Relaxed crystal structures

FeCoP3Se (P-1), relaxed in r2SCAN:
{"group": "P-1", "cell": {"a": 5.64, "b": 5.6, "c": 5.689, "alpha": 89.78, "beta": 113.35, "gamma": 90.3}, "sites": [["Fe", "2i", 0.2807, 0.0016, 0.292], ["Co", "2i", 0.2731, 0.4904, 0.7828], ["P", "2i", 0.3472, 0.1392, 0.6659], ["Se", "2i", 0.156, 0.8763, 0.8614], ["P", "2i", 0.3425, 0.3707, 0.1806], ["P", "2i", 0.1599, 0.6246, 0.3637]]}

FeCo2P6 (P21/c), relaxed in r2SCAN:
{"group": "P2_1/c", "cell": {"a": 8.723, "b": 5.563, "c": 5.601, "beta": 121.95}, "sites": [["Fe", "2a", 0, 0, 0], ["Co", "4e", 0.3151, -0.0019, 0.0252], ["P", "4e", 0.9469, 0.8685, 0.3238], ["P", "4e", 0.2684, 0.8729, 0.3532], ["P", "4e", 0.606, 0.8744, 0.2844]]}

Fe3P4Se2 (P21/c), relaxed in r2SCAN:
{"group": "P2_1/c", "cell": {"a": 9.079, "b": 5.677, "c": 5.711, "beta": 122.1}, "sites": [["Fe", "2a", 0, 0, 0], ["Fe", "4e", 0.304, -0.0092, 0.0159], ["P", "4e", 0.9492, 0.872, 0.3234], ["P", "4e", 0.2551, 0.859, 0.3286], ["Se", "4e", 0.6079, 0.8771, 0.2914]]}
